Relaxed crystal structures

Sr8Y3Cu8BeNb4O32 (P1), relaxed in r2SCAN+U:
{"group": "P1", "cell": {"a": 7.656, "b": 12.934, "c": 7.68, "alpha": 108.44, "beta": 89.97, "gamma": 107.04}, "sites": [["Sr", "1a", 0.1494, 0.2987, 0.1494], ["Sr", "1a", 0.1544, 0.3064, 0.6469], ["Sr", "1a", 0.3482, 0.7031, 0.3569], ["Sr", "1a", 0.3453, 0.6927, 0.8479], ["Sr", "1a", 0.6499, 0.2991, 0.6299], ["Sr", "1a", 0.6524, 0.3068, 0.1461], ["Sr", "1a", 0.8603, 0.7191, 0.8654], ["Sr", "1a", 0.8474, 0.6975, 0.341], ["Be", "1a", 1.0283, 0.0542, 0.9298], ["Y", "1a", -0.0029, 0.006, 0.4969], ["Y", "1a", 0.4993, 0.001, 0.5137], ["Y", "1a", 0.5004, -0.0095, -0.0016], ["Cu", "1a", 0.8182, 0.1446, 0.8164], ["Cu", "1a", 0.3252, 0.1448, 0.8161], ["Cu", "1a", 0.1762, 0.8621, 0.1867], ["Cu", "1a", 0.6793, 0.8605, 0.1876], ["Cu", "1a", 0.3083, 0.1332, 0.2987], ["Cu", "1a", 0.8247, 0.1344, 0.2989], ["Cu", "1a", 0.691, 0.861, 0.6965], ["Cu", "1a", 0.1789, 0.8743, 0.7043], ["Nb", "1a", 0.0024, 0.5013, 0.0006], ["Nb", "1a", 0.5046, 0.5024, -0.0045], ["Nb", "1a", 0.5057, 0.504, 0.4973], ["Nb", "1a", -0.0002, 0.5044, 0.4999], ["O", "1a", 0.4332, 0.502, 0.7484], ["O", "1a", 0.0637, 0.5007, 0.7477], ["O", "1a", 0.2394, 0.4844, 0.0546], ["O", "1a", 0.257, 0.5185, 0.4461], ["O", "1a", 0.8907, 0.3351, 0.9094], ["O", "1a", 0.4375, 0.3351, 0.9118], ["O", "1a", 0.104, 0.6696, 0.0959], ["O", "1a", 0.555, 0.6676, 0.1], ["O", "1a", 0.348, 0.1306, 0.5532], ["O", "1a", 0.7812, 0.1287, 0.5525], ["O", "1a", 0.6427, 0.8522, 0.9342], ["O", "1a", 0.2112, 0.8561, 0.9313], ["O", "1a", 0.0712, 0.1447, 0.7901], ["O", "1a", 0.0681, 0.1373, 0.3587], ["O", "1a", 0.4377, 0.887, 0.2186], ["O", "1a", 0.4243, 0.8711, 0.6715], ["O", "1a", -0.0695, 0.5029, 0.2483], ["O", "1a", 0.5688, 0.5024, 0.2491], ["O", "1a", 0.743, 0.4914, 0.5633], ["O", "1a", 0.759, 0.5226, -0.0559], ["O", "1a", 0.4051, 0.3374, 0.4019], ["O", "1a", 0.9262, 0.3364, 0.399], ["O", "1a", 0.6051, 0.6734, 0.5847], ["O", "1a", 0.0569, 0.6706, 0.5842], ["O", "1a", 0.8617, 0.1015, 0.0326], ["O", "1a", 0.2399, 0.1047, 0.035], ["O", "1a", 0.1675, 0.8833, 0.4643], ["O", "1a", 0.7051, 0.8818, 0.4582], ["O", "1a", 0.5679, 0.1363, 0.2625], ["O", "1a", 0.5587, 0.1179, 0.8401], ["O", "1a", 0.9677, 0.9251, 0.7632], ["O", "1a", 0.9284, 0.8573, 0.1949]]}

Sr8Y3Cu8CrNb4O32 (P1), relaxed in r2SCAN+U:
{"group": "P1", "cell": {"a": 7.694, "b": 12.853, "c": 7.694, "alpha": 106.39, "beta": 89.98, "gamma": 108.42}, "sites": [["Sr", "1a", 0.1494, 0.2987, 0.1494], ["Sr", "1a", 0.1645, 0.3123, 0.6565], ["Sr", "1a", 0.3631, 0.7082, 0.3339], ["Sr", "1a", 0.3718, 0.7013, 0.8295], ["Sr", "1a", 0.6565, 0.3045, 0.6514], ["Sr", "1a", 0.6622, 0.3097, 0.149], ["Sr", "1a", 0.8758, 0.7138, 0.8388], ["Sr", "1a", 0.8592, 0.7014, 0.336], ["Cr", "1a", 0.9717, 0.0057, 0.9535], ["Y", "1a", 0.0044, 0.0116, 0.4822], ["Y", "1a", 0.489, 0.0064, 0.4729], ["Y", "1a", 0.4943, 0.0009, -0.0167], ["Cu", "1a", 0.814, 0.1445, 0.8148], ["Cu", "1a", 0.3088, 0.1391, 0.8159], ["Cu", "1a", 0.1836, 0.8685, 0.1532], ["Cu", "1a", 0.6999, 0.8726, 0.1567], ["Cu", "1a", 0.3092, 0.144, 0.3035], ["Cu", "1a", 0.8201, 0.1469, 0.3145], ["Cu", "1a", 0.6944, 0.8669, 0.6559], ["Cu", "1a", 0.1911, 0.8653, 0.6611], ["Nb", "1a", 0.0153, 0.5068, -0.0052], ["Nb", "1a", 0.5112, 0.5061, -0.0028], ["Nb", "1a", 0.5152, 0.5044, 0.4908], ["Nb", "1a", 0.0104, 0.5059, 0.4962], ["O", "1a", 0.5559, 0.4859, 0.7266], ["O", "1a", -0.053, 0.5177, 0.743], ["O", "1a", 0.2619, 0.5174, -0.0735], ["O", "1a", 0.2528, 0.4989, 0.5487], ["O", "1a", 0.9253, 0.3387, 0.8914], ["O", "1a", 0.3973, 0.3384, 0.9261], ["O", "1a", 0.0753, 0.6729, 0.0866], ["O", "1a", 0.6118, 0.673, 0.0422], ["O", "1a", 0.3389, 0.1371, 0.5595], ["O", "1a", 0.7782, 0.1238, 0.5538], ["O", "1a", 0.6888, 0.8964, 0.9164], ["O", "1a", 0.2278, 0.8524, 0.902], ["O", "1a", 0.0457, 0.1165, 0.7821], ["O", "1a", 0.0735, 0.1588, 0.3627], ["O", "1a", 0.4478, 0.8775, 0.1911], ["O", "1a", 0.4511, 0.8831, 0.6369], ["O", "1a", 0.0675, 0.4931, 0.2305], ["O", "1a", 0.451, 0.524, 0.2449], ["O", "1a", 0.7597, 0.5121, 0.4213], ["O", "1a", 0.7496, 0.4949, 0.0473], ["O", "1a", 0.4264, 0.3386, 0.3758], ["O", "1a", 0.8981, 0.3395, 0.4159], ["O", "1a", 0.5927, 0.6726, 0.5841], ["O", "1a", 0.0985, 0.672, 0.5435], ["O", "1a", 0.8508, 0.1279, 0.0601], ["O", "1a", 0.2409, 0.0963, 0.0366], ["O", "1a", 0.1658, 0.8876, 0.4155], ["O", "1a", 0.7307, 0.8679, 0.4055], ["O", "1a", 0.5523, 0.1253, 0.2679], ["O", "1a", 0.5614, 0.1415, 0.8476], ["O", "1a", 0.956, 0.8847, 0.7114], ["O", "1a", 0.9633, 0.9144, 0.1306]]}

Sr8Y3Cu8CrNb4O32 (Cm), relaxed in r2SCAN+U:
{"group": "Cm", "cell": {"a": 24.269, "b": 7.621, "c": 7.75, "beta": 106.05}, "sites": [["Sr", "2a", 0, 0, 0], ["Sr", "2a", 0.0034, 0, 0.4973], ["Sr", "2a", 0.1962, 0, 0.6682], ["Sr", "2a", 0.2032, 0, 0.1723], ["Sr", "2a", 0.4943, 0, 0.5125], ["Sr", "2a", 0.5018, 0, 0.0095], ["Sr", "2a", 0.6951, 0, 0.1756], ["Sr", "2a", 0.7039, 0, 0.68], ["Y", "2a", 0.3502, 0, 0.8443], ["Y", "2a", 0.8492, 0, 0.3484], ["Y", "2a", 0.8545, 0, 0.872], ["Cu", "4b", 0.2788, 0.246, 0.008], ["Cu", "4b", 0.282, 0.246, 0.506], ["Cu", "4b", 0.4171, 0.241, 0.1843], ["Cu", "4b", 0.4194, 0.2478, 0.6795], ["Cr", "2a", 0.3482, 0, 0.3459], ["Nb", "4b", 0.0992, 0.2481, 0.8362], ["Nb", "4b", 0.0991, 0.2522, 0.338], ["O", "2a", 0.0853, 0, 0.2755], ["O", "2a", 0.1091, 0, 0.919], ["O", "2a", 0.2706, 0, 0.9532], ["O", "2a", 0.3057, 0, 0.5423], ["O", "2a", 0.3901, 0, 0.153], ["O", "2a", 0.4279, 0, 0.7207], ["O", "2a", 0.5876, 0, 0.7728], ["O", "2a", 0.6126, 0, 0.4159], ["O", "2a", 0.7732, 0, 0.4618], ["O", "2a", 0.7926, 0, 0.055], ["O", "2a", 0.9024, 0, 0.6467], ["O", "2a", 0.9186, 0, 0.1958], ["O", "4b", 0.0156, 0.2815, 0.2862], ["O", "4b", 0.016, 0.217, 0.765], ["O", "4b", 0.096, 0.3129, 0.0912], ["O", "4b", 0.1017, 0.1843, 0.5954], ["O", "4b", 0.1822, 0.2171, 0.4055], ["O", "4b", 0.1821, 0.2798, 0.9175], ["O", "4b", 0.2898, 0.2762, 0.7636], ["O", "4b", 0.2922, 0.2033, 0.265], ["O", "4b", 0.4046, 0.215, 0.4219], ["O", "4b", 0.4145, 0.2589, 0.9309]]}
